Relaxed structures: amorphous SiO2/HfO2 with an oxide layer of 75% Ge and 25% Tc

Each slab has the added oxide between SiO2 below and HfO2 above. Learned potentials melted, quenched and relaxed it. DFT then relaxed only its middle, for up to 12 steps.

A slab (Ge6Hf24O115Si24Tc2), relaxed in r2SCAN:
171
Lattice="10.5 0 0 0 10.5 0 0 0 30" pbc="T T F"
O 7.487 4.775 5.236
O 4.785 4.361 5.346
O 6.222 2.207 5.508
O 2.153 3.563 5.705
O 9.976 4.324 5.67
O 9.567 6.902 5.702
Si 6.265 3.812 5.795
O 1.538 8.068 5.922
O 0.274 1.742 5.995
Si 8.825 5.439 5.999
O 9.984 9.557 6.09
O 6.051 10.086 6.069
O 8.296 1.01 6.162
Si 0.625 3.317 6.24
Si 3.409 4.463 6.229
O 2.889 5.972 6.25
O 4.306 8.141 6.325
Si 10.488 8.053 6.439
Si 6.728 1.001 6.492
Si 9.77 0.587 6.583
Si 2.859 7.511 6.69
Si 5.507 8.925 7.072
O 6.395 3.799 7.415
O 8.242 5.737 7.486
O 6.797 7.999 7.51
O 0.604 3.731 7.794
O 3.838 4.085 7.762
O 6.477 1.127 8.12
O 0.049 7.833 8.091
O 9.853 0.628 8.19
Si 7.15 6.618 8.303
O 2.609 7.785 8.274
Si 5.287 4.387 8.425
O 4.895 9.647 8.39
O 5.663 5.964 8.491
O 2.645 1.99 9.117
Si 1.379 3.081 9.145
Si 1.222 8.153 9.14
Si 5.773 0.214 9.226
O 0.973 9.717 9.64
Si 10.455 0.525 9.666
O 7.736 7.05 9.701
O 0.389 2.082 9.955
O 5.533 3.905 9.959
O 4.898 1.193 10.109
O 1.869 4.284 10.117
O 6.769 9.954 10.229
O 0.965 7.123 10.376
Si 3.4 1.528 10.516
O 9.335 0.444 10.822
O 7.579 2.645 10.957
Si 6.55 3.876 11.225
Si 7.636 6.921 11.292
O 2.848 0.237 11.366
O 3.512 2.814 11.488
O 10.133 4.931 11.537
Si 2.478 4.04 11.63
O 7.136 5.376 11.55
Si 0.016 6.519 11.557
Si 8.502 1.513 11.74
O 9.131 7.282 11.739
Si 6.615 9.732 11.84
O 6.808 8.11 12.014
O 3.141 5.426 12.175
O 5.133 10.008 12.361
O 7.549 0.417 12.511
O 3.204 8.228 12.453
Si 3.55 9.827 12.545
O 1.387 3.448 12.65
O 9.436 2.479 12.656
O 5.818 3.508 12.676
Si 10.327 3.846 12.797
O 0.783 6.881 12.945
Ge 2.537 6.776 13.145
O 3.131 10.407 13.978
O 10.124 4.625 14.164
Tc 6.052 3.878 14.46
O 9.041 7.569 14.529
O 6.886 9.245 14.544
O 6.161 5.534 14.648
O 2.329 6.356 14.805
O 7.485 3.206 14.978
Hf 0.093 6.193 15.331
O 4.78 3.269 15.455
Tc 8.181 8.73 15.455
Ge 3.595 10.067 15.628
O 9.236 10.018 15.813
O 5.24 0.216 15.91
O 3.818 8.412 16.041
O 8.922 5.671 16.295
O 0.707 8.116 16.304
O 2.25 0.151 16.544
O 1.944 3.001 16.756
Hf 2.755 6.946 16.829
O 4.039 5.525 16.854
O 1.047 5.672 16.991
O 7.617 7.969 16.968
Hf 0.631 9.829 17.349
O 10.279 1.154 17.512
Hf 3.733 3.709 17.458
Ge 5.669 0.477 17.583
Ge 8.163 6.29 17.683
O 7.352 0.764 17.913
O 4.351 1.586 17.949
Ge 0.765 2.515 17.912
O 6.778 5.558 18.274
O 10.168 3.774 18.628
O 2.211 7.129 18.824
O 9.402 9.407 18.819
O 5.181 9.804 18.817
O 5.019 3.804 18.949
O 2.415 4.408 18.933
O 9.404 6.623 18.882
O 1.891 9.662 18.956
Hf 0.814 5.637 19.071
Ge 8.353 0.257 19.292
O 1.778 1.9 19.3
Hf 3.391 0.511 19.435
Hf 5.782 5.221 20.034
O 4.82 6.998 19.959
O 8.966 1.649 20.074
Hf 9.233 3.481 20.514
Hf 9.263 8.09 20.518
Hf 1.986 8.359 20.535
Hf 5.758 8.566 20.476
Hf 2.665 3.315 20.632
O 7.394 7.353 20.58
O 0.489 6.963 20.706
O 7.569 9.886 20.668
O 3.815 1.736 20.841
O 0.578 4.31 20.948
O 7.575 4.479 20.897
O 3.81 9.504 20.932
O 4.013 4.696 21.107
O 0.414 9.492 21.07
O 2.243 3.268 22.648
O 5.746 3.265 22.646
O 9.241 3.267 22.645
O 5.741 8.517 22.646
O 9.242 8.516 22.649
O 2.248 8.518 22.652
O 2.243 0.546 22.844
O 5.741 0.545 22.845
O 9.243 0.543 22.843
O 2.244 5.796 22.843
O 5.744 5.794 22.84
O 9.244 5.795 22.843
Hf 0.493 4.683 23.13
Hf 3.993 4.682 23.129
Hf 7.492 4.682 23.129
Hf 0.493 9.933 23.133
Hf 3.992 9.931 23.134
Hf 7.491 9.932 23.131
Hf 2.243 2.019 24.233
Hf 5.742 2.019 24.233
Hf 9.242 2.02 24.23
Hf 2.245 7.267 24.235
Hf 5.744 7.268 24.231
Hf 9.243 7.268 24.234
O 0.49 3.315 24.604
O 3.994 3.314 24.605
O 7.493 3.316 24.607
O 0.492 8.564 24.608
O 3.996 8.563 24.61
O 7.49 8.565 24.605
O 0.492 0.874 24.657
O 3.991 0.872 24.659
O 7.493 0.873 24.655
O 0.494 6.122 24.657
O 3.995 6.121 24.655
O 7.494 6.123 24.655

A slab (Ge6Hf24O115Si24Tc2), relaxed in r2SCAN:
171
Lattice="10.5 0 0 0 10.5 0 0 0 30" pbc="T T F"
O 8.751 1.072 5.223
O 0.899 1.515 5.339
O 9.747 3.645 5.43
O 7.981 8.925 5.5
O 6.188 0.344 5.7
O 9.071 6.394 5.707
O 3.649 1.097 5.754
Si 9.928 2.061 5.81
Si 7.746 10.481 5.94
O 7.373 4.471 6.079
Si 8.949 4.845 6.212
Si 2.13 1.106 6.338
Si 8.864 7.868 6.381
O 10.311 8.581 6.461
Si 5.07 1.144 6.553
O 5.533 2.681 6.719
O 1.906 10.106 6.914
Si 6.373 3.944 7.229
O 9.815 1.931 7.439
O 8.029 0.079 7.545
O 2.064 2.247 7.471
O 5.334 5.141 7.57
Si 0.784 9.171 7.598
O 9.45 4.824 7.769
O 8.181 7.773 7.866
O 4.922 0.519 8.053
O 1.421 7.861 8.283
Si 9.256 0.728 8.378
O 7.304 3.575 8.523
O 10.433 10.126 8.61
O 3.167 4.187 8.72
Si 4.35 5.271 8.839
Si 2.384 2.801 8.934
O 3.718 6.763 8.918
Si 8.497 4.599 9.071
Si 2.168 7.026 9.437
Si 7.979 7.62 9.503
Si 4.646 0.864 9.609
O 7.953 6.006 9.63
O 3.307 1.751 9.714
O 1.19 5.755 9.791
O 1.159 3.097 9.914
O 8.952 0.815 9.968
O 5.075 4.812 10.196
O 9.121 8.545 10.205
O 9.448 4.143 10.284
O 5.831 1.667 10.394
O 6.656 7.964 10.417
O 4.342 10.01 10.435
Si 0.524 4.452 10.522
O 2.374 7.874 10.773
Si 9.635 10.01 10.772
O 0.765 9.982 10.932
Si 4.866 4.833 11.798
Si 1.639 8.915 11.762
Si 5.848 1.939 12.019
Si 6.264 7.636 11.987
O 0.748 4.607 12.124
Si 4.308 9.992 12.067
O 5.361 6.306 12.174
O 5.634 3.517 12.342
O 3.326 4.682 12.324
O 9.189 10.193 12.297
O 5.397 8.902 12.536
O 4.651 0.987 12.608
O 2.828 9.622 12.602
O 7.194 1.468 12.72
O 0.647 8.06 12.689
O 7.498 7.403 13
Si 1.964 4.759 13.173
Ge 8.381 0.521 13.563
O 1.824 3.413 14.192
O 1.873 6.039 14.151
Ge 0.802 7.457 14.305
O 8.076 9.657 14.599
O 9.077 1.666 14.659
O 9.765 6.892 14.814
O 5.11 5.837 14.905
Hf 7.999 7.763 14.858
O 1.234 8.79 15.313
O 5.824 8.249 15.486
O 6.693 3.509 15.579
Tc 1.339 2.846 15.855
Si 4.719 7.056 15.945
O 1.538 1.15 16.07
Ge 6.231 5.054 16.08
O 3.985 10.416 16.133
O 6.589 0.662 16.159
O 10.261 3.327 16.223
Hf 7.95 2.026 16.304
O 7.696 6.056 16.268
O 3.357 7.743 16.346
Ge 5.577 9.817 16.444
Hf 2.357 9.515 16.747
O 2.35 3.651 16.911
O 8.778 8.366 17.098
O 5.22 6.15 17.274
O 4.972 3.05 17.604
O 9.055 0.879 17.733
O 5.842 8.985 17.943
O 7.831 3.137 17.976
Hf 8.677 6.534 18.052
O 0.634 9.458 18.181
Ge 9.335 9.697 18.154
O 3.168 9.152 18.703
O 9.597 4.872 18.754
O 6.294 1.098 18.929
O 0.567 2.345 18.887
O 3.595 1.253 19.021
Tc 5.065 2.353 19.116
O 6.993 6.513 19.135
O 3.227 6.687 19.244
Hf 5.086 7.635 19.159
Hf 9.099 2.669 19.337
O 10.289 7.165 19.255
Hf 1.6 8.085 19.569
O 8.323 9.465 19.593
O 3.457 3.541 19.781
Ge 1.864 2.677 19.961
O 5.936 3.6 20.078
Hf 6.949 0.012 20.644
Hf 10.232 5.536 20.625
O 5.223 9.113 20.559
O 1.346 4.188 20.745
Hf 3.186 5.349 20.727
Hf 3.482 10.389 20.656
Hf 7.053 5.237 20.776
O 8.338 1.428 20.853
O 8.686 4.017 20.852
O 5.113 6.236 21.008
O 1.926 9.221 21.035
O 5.132 1.222 21.147
O 2.01 1.409 21.122
O 1.567 6.586 21.144
O 8.563 6.549 21.226
O 3.382 0.121 22.799
O 6.886 0.12 22.799
O 10.381 0.126 22.801
O 3.381 5.369 22.803
O 6.882 5.371 22.801
O 10.389 5.377 22.806
O 3.383 2.647 22.996
O 6.886 2.647 22.995
O 10.384 2.654 22.992
O 3.384 7.896 22.998
O 6.885 7.897 22.996
O 10.386 7.902 22.995
Hf 1.632 1.536 23.281
Hf 5.133 1.534 23.283
Hf 8.636 1.534 23.285
Hf 1.634 6.784 23.29
Hf 5.134 6.783 23.287
Hf 8.636 6.785 23.285
Hf 3.383 4.119 24.387
Hf 6.885 4.118 24.385
Hf 10.385 4.12 24.387
Hf 3.385 9.37 24.384
Hf 6.886 9.37 24.384
Hf 10.385 9.372 24.385
O 1.632 0.164 24.754
O 5.134 0.162 24.756
O 8.632 0.163 24.76
O 1.632 2.97 24.811
O 5.135 2.97 24.809
O 8.636 2.971 24.813
O 1.634 5.413 24.766
O 5.132 5.411 24.759
O 8.631 5.412 24.757
O 1.634 8.224 24.814
O 5.135 8.221 24.81
O 8.636 8.221 24.812

A slab (Ge6Hf24O115Si24Tc2), relaxed in r2SCAN:
171
Lattice="10.5 0 0 0 10.5 0 0 0 31" pbc="T T F"
O 8.5 3.417 5.394
O 6.526 1.433 5.913
Si 7.221 2.867 6.314
O 3.839 0.305 6.482
O 5.876 3.805 6.527
Si 9.366 3.855 6.784
Si 5.399 0.698 6.879
O 9.153 5.465 6.936
O 0.466 3.497 7.004
O 6.089 9.77 7.147
O 1.533 9.385 7.333
Si 2.679 0.043 7.63
O 3.312 3.668 7.627
O 8.234 2.994 7.666
O 7.688 7.738 7.724
Si 4.943 3.433 7.837
O 1.906 1.447 7.862
Si 1.785 3.06 7.929
O 5.182 1.82 8.069
Si 8.811 6.591 8.057
O 10.291 7.312 8.249
Si 6.584 8.789 8.314
Si 1.046 8.331 8.512
O 5.242 8.067 8.937
O 5.672 4.279 9.017
O 2.461 7.602 8.956
O 3.459 9.999 8.976
O 8.081 5.749 9.254
O 1.367 3.552 9.425
O 7.314 9.8 9.363
Si 3.756 8.474 9.508
O 0.505 9.265 9.726
Si 6.831 4.978 9.884
O 7.58 3.916 10.842
O 6.04 6.044 10.813
Si 7.921 9.915 10.838
O 8.758 8.525 10.915
Si 1.47 3.328 11.044
O 8.819 0.735 11.132
O 3.751 8.306 11.088
Si 10.366 8.559 11.115
O 0.483 7.083 11.32
O 0.226 2.424 11.52
O 2.842 2.61 11.548
O 1.469 4.76 11.782
O 5.188 1.595 11.855
O 6.767 9.946 11.963
O 4.675 4.345 12.247
Si 9.479 1.717 12.262
Si 8.173 4.297 12.309
Si 5.669 5.642 12.332
Si 4.207 2.803 12.383
O 9.472 5.239 12.377
Si 0.456 5.858 12.39
O 10.477 9.263 12.555
Si 5.638 0.288 12.722
Si 4.074 8.219 12.657
O 8.486 2.836 12.886
O 5.113 7.009 12.978
O 7.009 5.112 13.074
O 4.509 9.708 13.095
O 2.764 7.887 13.495
O 9.857 0.941 13.612
O 0.901 6.255 13.914
O 4.16 2.493 14.004
Si 10.036 9.887 13.993
O 6.108 0.886 14.17
Si 2.263 6.839 14.612
O 3.318 5.605 14.815
O 0.873 9.643 14.819
O 8.738 9.418 14.881
Tc 5.394 2.118 15.404
O 6.85 2.881 15.517
O 6.196 5.473 15.472
O 0.826 2.806 15.556
Ge 4.556 5.232 16
O 2.163 7.647 16.051
O 4.444 3.44 16.246
O 2.915 10.411 16.227
O 9.255 5.68 16.324
Ge 1.422 9.413 16.427
Ge 7.491 5.865 16.628
Ge 8.498 8.917 16.593
O 5.238 0.901 16.708
O 7.319 7.624 16.685
O 10.115 8.174 16.889
O 0.451 0.488 17.142
Tc 0.34 2.251 17.066
O 9.231 2.66 17.282
Si 4.003 10.435 17.404
O 4.256 6.029 17.45
Ge 10.079 6.54 17.636
O 4.508 8.962 17.838
O 7.324 4.779 17.938
O 8.2 10.028 17.861
O 1.18 6.012 18.118
O 1.65 9.002 18.133
Hf 3.043 7.415 18.19
O 1.321 3.057 18.291
O 3.671 0.635 18.814
O 9.219 6.377 19.17
O 3.03 6.113 19.743
O 6.446 0.681 19.766
Hf 1.411 4.668 19.823
O 10.077 0.798 19.892
O 9.874 3.858 19.923
Hf 7.941 4.786 19.859
O 6.487 8.679 19.939
O 9.867 8.738 19.866
O 6.2 3.496 19.978
O 3.302 3.739 20.022
O 6.059 5.918 19.954
O 3.094 8.609 19.967
Hf 1.06 9.844 19.98
Hf 8.172 10.044 19.958
Hf 4.841 9.912 20.117
Ge 4.834 4.698 20.544
O 1.886 0.727 21.083
O 0.988 6.133 21.207
Hf 6.454 2.023 21.345
Hf 9.832 2.309 21.279
Hf 9.782 7.347 21.303
Hf 3.056 2.205 21.439
O 8.141 6.151 21.438
Hf 2.865 7.271 21.437
Hf 6.384 7.321 21.408
O 4.655 0.925 21.494
O 8.22 0.969 21.5
O 1.225 3.34 21.692
O 8.132 3.449 21.752
O 4.528 6.052 21.794
O 1.139 8.675 21.754
O 8.188 8.707 21.824
O 4.784 3.454 21.949
O 4.696 8.665 21.854
O 2.927 2.292 23.498
O 6.423 2.296 23.501
O 9.929 2.3 23.497
O 2.928 7.544 23.49
O 6.428 7.547 23.494
O 9.928 7.549 23.498
O 2.928 4.818 23.686
O 6.429 4.822 23.689
O 9.927 4.827 23.695
O 2.929 10.071 23.692
O 6.43 10.075 23.687
O 9.929 10.076 23.684
Hf 1.175 3.707 23.98
Hf 4.678 3.703 23.98
Hf 8.179 3.71 23.982
Hf 1.178 8.958 23.976
Hf 4.68 8.957 23.976
Hf 8.18 8.959 23.976
Hf 2.929 1.041 25.083
Hf 6.429 1.041 25.082
Hf 9.93 1.043 25.078
Hf 2.929 6.291 25.073
Hf 6.429 6.294 25.077
Hf 9.929 6.296 25.083
O 1.181 7.586 25.449
O 4.678 7.586 25.448
O 1.175 2.335 25.455
O 4.674 2.336 25.459
O 8.181 2.335 25.452
O 1.181 5.145 25.506
O 4.678 5.145 25.5
O 8.176 5.146 25.511
O 8.178 7.588 25.45
O 1.177 10.393 25.505
O 4.681 10.394 25.504
O 8.18 10.393 25.505

A slab (Ge6Hf24O115Si24Tc2), relaxed in r2SCAN:
171
Lattice="10.5 0 0 0 10.5 0 0 0 30" pbc="T T F"
O 1.021 2.878 5.342
O 8.848 3.365 5.321
O 9.662 0.844 5.472
O 3.728 3.622 5.507
O 1.872 5.429 5.528
O 8.934 8.699 5.469
O 8.555 5.945 5.551
O 5.6 1.878 5.81
O 6.349 4.383 5.803
Si 10.038 2.383 5.861
Si 2.183 3.877 5.937
Si 7.954 4.515 6.068
O 3.03 7.819 6.156
Si 8.817 10.15 6.204
Si 5.149 3.364 6.255
Si 9.135 7.288 6.27
O 4.617 9.996 6.324
O 7.244 10.468 6.32
O 0.26 7.228 6.448
Si 1.817 6.752 6.484
Si 5.798 0.552 6.7
Si 4.233 8.568 6.99
O 5.679 7.827 7.186
O 10.024 2.492 7.489
O 2.139 3.711 7.558
O 8.223 7.359 7.629
O 8.171 4.303 7.683
O 9.385 9.998 7.705
O 4.959 3.397 7.883
O 2.187 6.271 7.995
O 5.723 0.973 8.282
Si 9.48 3.697 8.431
Si 6.803 7.678 8.354
O 0.044 4.913 8.534
O 3.749 8.803 8.505
O 1.15 9.013 8.502
Si 1.66 4.864 8.59
Si 10.202 9.527 8.986
Si 5.447 2.364 9.054
O 6.361 6.413 9.28
O 6.958 8.943 9.386
Si 2.494 9.056 9.5
O 6.79 2.795 9.879
O 9.498 3.115 9.915
O 10.298 0.289 9.974
O 2.22 4.613 10.037
O 9.415 8.477 9.989
O 4.294 2.167 10.172
O 2.294 10.464 10.345
O 2.65 7.945 10.648
Si 7.955 8.673 10.652
Si 6.287 6.297 10.899
Si 0.91 0.362 11.148
Si 7.031 3.294 11.428
O 6.825 4.889 11.425
O 4.805 6.627 11.418
O 7.434 7.353 11.429
Si 9.992 3.035 11.451
Si 2.023 4.599 11.64
O 0.576 1.839 11.726
Si 4.258 2.45 11.77
O 0.443 4.268 11.928
Si 3.347 7.208 11.919
O 7.802 9.787 11.894
O 8.485 2.935 12.114
O 3.296 3.7 12.061
O 5.799 2.663 12.277
O 2.304 6.025 12.292
O 0.673 9.832 12.372
O 3.629 1.256 12.651
O 3.511 8.039 13.261
O 5.89 8.249 13.455
Tc 7.251 9.169 13.583
Si 0.828 9.729 13.992
O 8.371 8.131 14.223
Ge 3.004 1.596 14.267
O 2.241 3.16 14.38
O 2.026 0.205 14.502
O 1.205 8.279 14.552
O 9.924 10.153 14.718
O 6.735 10.429 14.737
Hf 3.071 7.862 15.234
O 4.397 1.541 15.343
O 0.624 5.463 15.562
Ge 1.382 3.861 15.769
O 3.892 6.142 15.766
O 4.397 9.18 15.821
O 0.074 2.762 15.924
Ge 5.246 0.155 15.953
Ge 9.958 9.679 16.464
O 9.642 7.932 16.574
Ge 0.366 6.684 16.805
O 2.606 3.943 17.008
O 1.91 7.53 17.036
O 0.892 10.489 17.031
O 8.64 0.183 17.092
Hf 9.235 2.145 17.188
Ge 3.901 5.126 17.179
O 8.105 3.71 17.28
O 5.945 0.409 17.47
O 6.597 7.338 17.535
O 5.473 4.533 17.576
O 0.325 6.071 18.478
O 10.483 1.994 18.683
O 3.36 5.913 18.735
O 2.914 1.692 18.816
Hf 1.431 0.374 18.933
Hf 6.979 4.061 18.87
O 8.265 5.852 18.881
O 8.256 8.845 18.94
O 0.444 8.959 19.027
O 2.957 9.196 18.994
O 7.812 2.014 19.101
Tc 7.158 7.327 19.112
Hf 6.992 0.128 19.167
Hf 1.825 7.454 19.217
O 5.968 8.682 19.779
O 6.015 6.141 19.933
O 5.284 3.607 20.053
O 5.338 0.577 20.224
Hf 3.92 2.107 20.401
Hf 9.502 2.205 20.478
Hf 4.188 5.339 20.516
Hf 9.714 5.568 20.47
Hf 4.171 9.316 20.526
O 0.159 0.418 20.612
O 0.112 3.857 20.614
Hf 9.669 9.045 20.557
O 8.089 3.982 20.796
O 0.415 7.218 20.8
O 8.148 0.157 20.908
O 3.224 7.329 20.879
O 8.264 7.353 20.933
O 2.883 0.332 21.038
O 2.94 3.861 21.004
O 4.099 2.088 22.621
O 9.347 2.085 22.601
O 4.097 5.586 22.62
O 9.347 5.58 22.605
O 4.1 9.082 22.619
O 9.347 9.086 22.603
O 1.571 2.084 22.808
O 6.818 2.081 22.805
O 1.573 5.58 22.81
O 6.818 5.583 22.798
O 1.574 9.085 22.809
O 6.819 9.081 22.795
Hf 2.688 0.335 23.102
Hf 7.936 0.331 23.082
Hf 2.689 3.832 23.106
Hf 7.936 3.833 23.083
Hf 2.69 7.333 23.103
Hf 7.938 7.332 23.083
Hf 0.095 2.082 24.191
Hf 5.354 2.08 24.202
Hf 0.099 5.579 24.193
Hf 5.355 5.582 24.199
Hf 0.099 9.083 24.19
Hf 5.356 9.079 24.198
O 1.244 0.332 24.623
O 4.059 0.335 24.574
O 6.502 0.326 24.616
O 9.303 0.337 24.556
O 1.247 3.829 24.627
O 4.06 3.836 24.579
O 6.503 3.833 24.616
O 9.305 3.831 24.558
O 1.245 7.332 24.62
O 4.059 7.333 24.579
O 6.503 7.332 24.614
O 9.306 7.333 24.557

A slab (Ge6Hf24O115Si24Tc2), relaxed in r2SCAN:
171
Lattice="10.5 0 0 0 10.5 0 0 0 30" pbc="T T F"
O 0.058 4.29 5.168
O 0.013 8.662 5.16
O 8.322 10.027 5.239
O 9.067 2.102 5.276
O 1.52 6.485 5.411
O 8.272 7.332 5.434
O 2.605 4.09 5.533
O 2.578 8.879 5.5
O 6.614 1.457 5.558
O 8.034 4.657 5.63
Si 9.26 3.594 5.837
Si 9.034 8.709 5.809
Si 8.101 0.973 5.912
Si 1.323 4.971 5.907
Si 1.286 8.006 5.888
O 4.821 10.1 5.923
O 4.25 2.17 6.017
O 4.728 7.453 6.054
Si 3.943 8.838 6.35
Si 5.319 1.043 6.413
Si 3.852 3.66 6.445
O 4.949 4.838 6.356
Si 8.076 6.075 6.437
Si 5.199 6.271 7.06
O 6.773 6.34 7.321
O 9.126 8.83 7.434
O 8.233 0.871 7.535
O 9.481 3.463 7.454
O 1.112 4.947 7.536
O 9.29 6.03 7.519
O 1.049 8.034 7.501
O 3.565 8.89 7.929
O 5.707 0.946 8.003
O 3.523 3.583 8.005
Si 10.117 4.784 8.158
Si 10.39 8.672 8.437
O 4.507 6.543 8.507
Si 7.152 0.854 8.754
O 1.491 1.993 8.782
O 0.327 10.096 9.074
Si 2.732 2.951 9.223
Si 3.816 7.873 9.157
O 7.543 2.298 9.551
O 10.078 7.637 9.639
O 9.698 4.325 9.655
Si 0.713 0.984 9.797
O 7.319 10.17 9.853
O 3.753 2.037 10.103
O 2.582 7.355 10.063
O 4.679 8.834 10.129
O 2.103 4.079 10.203
O 9.91 1.741 10.344
Si 8.868 2.979 10.251
O 1.701 0.716 11.072
Si 9.898 7.575 11.25
Si 7.546 9.736 11.42
Si 3.111 1.447 11.479
O 8.806 8.729 11.603
O 8.564 3.602 11.735
O 9.309 6.16 11.731
Si 2.405 7.223 11.693
Si 4.599 9.251 11.693
Si 2.05 4.191 11.825
O 0.87 7.745 11.946
O 4.091 0.28 12.036
O 2.674 5.668 12.129
O 6.174 9.164 12.082
O 7.937 0.575 12.268
O 2.799 2.81 12.374
O 0.542 4.199 12.403
O 3.546 8.194 12.365
Si 9.509 4.725 12.464
Ge 8.118 0.621 13.986
O 9.12 4.933 14.036
O 7.491 7.342 14.175
O 9.921 0.517 14.305
O 7.835 2.243 14.459
O 1.846 6.81 14.459
O 1.701 9.442 14.523
O 6.44 4.676 14.764
Ge 7.809 5.752 14.847
O 7.316 9.828 14.769
Tc 0.327 9.873 15.339
Ge 6.582 3.057 15.357
O 5.113 2.209 15.493
Ge 7.846 8.341 15.621
O 9.732 8.494 15.555
O 3.873 5.47 15.774
Tc 2.336 6.149 15.935
O 1.163 4.981 16.406
O 7.96 6.509 16.464
O 0.812 0.018 16.804
O 8.394 0.498 16.929
O 10.218 3.018 17.01
O 7.363 3.144 16.974
O 2.318 7.424 17.142
Ge 8.83 2.12 17.278
Hf 4.291 2.16 17.311
O 2.618 2.985 17.28
O 7.315 8.711 17.27
O 3.494 0.382 17.641
Hf 1.125 3.747 18.301
O 5.09 3.796 18.451
Hf 7.27 6.951 18.566
O 5.809 1.332 18.693
O 2.857 5.232 18.721
Hf 7.343 10.325 18.705
O 8.047 5.079 18.82
O 0.379 5.652 18.89
O 0.863 8.699 18.899
O 1.088 1.5 18.971
Hf 2.251 10.316 19.015
O 8.378 1.978 19.052
Hf 6.964 3.488 19.206
Hf 1.959 6.958 19.292
O 3.433 8.57 19.4
O 6.367 8.665 19.443
O 5.674 6.278 19.731
O 9.065 10.166 19.654
O 8.771 7.298 19.79
O 10.341 3.455 20.013
Hf 4.157 4.753 20.147
Ge 5.152 1.314 20.419
Hf 10.134 1.462 20.352
O 3.519 0.757 20.52
Hf 9.582 5.322 20.455
Hf 4.822 8.04 20.64
Hf 10.118 8.674 20.553
O 6.478 0.245 20.824
O 5.506 3.032 20.797
O 2.717 3.658 20.894
O 0.991 10.185 20.95
O 7.888 3.933 21.023
O 3.315 6.534 21.032
O 0.725 7.022 21.021
O 8.82 1.143 21.946
O 0.795 1.748 22.121
O 3.81 9.143 22.128
O 0.482 4.869 22.241
O 8.804 5.989 22.317
O 5.387 5.203 22.434
O 8.976 8.82 22.373
O 6.291 8.577 22.515
Hf 2.18 0.027 22.715
Hf 1.895 3.372 22.679
Hf 6.879 3.685 22.7
Hf 7.321 10.423 22.782
O 6.184 1.763 22.855
Hf 1.786 6.634 22.936
O 1.328 8.602 23.051
O 3.207 1.923 23.206
Hf 7.458 7.106 23.462
Hf 9.878 1.608 23.625
O 8.512 3.103 23.747
O 2.823 4.829 23.685
Hf 9.667 4.916 23.842
Hf 4.666 8.743 23.918
O 7.389 5.179 24.149
O 3.37 7.156 24.144
Hf 10.051 8.886 24.084
O 0.699 0.158 24.235
Hf 4.677 5.416 24.248
O 8.701 0.064 24.291
Hf 4.793 1.513 24.288
O 0.474 3.296 24.268
O 0.25 6.576 24.328
O 3.471 10.305 24.448
O 5.985 10.324 24.408
O 5.755 7.129 24.681
O 5.124 3.463 24.763
O 8.517 7.864 24.855
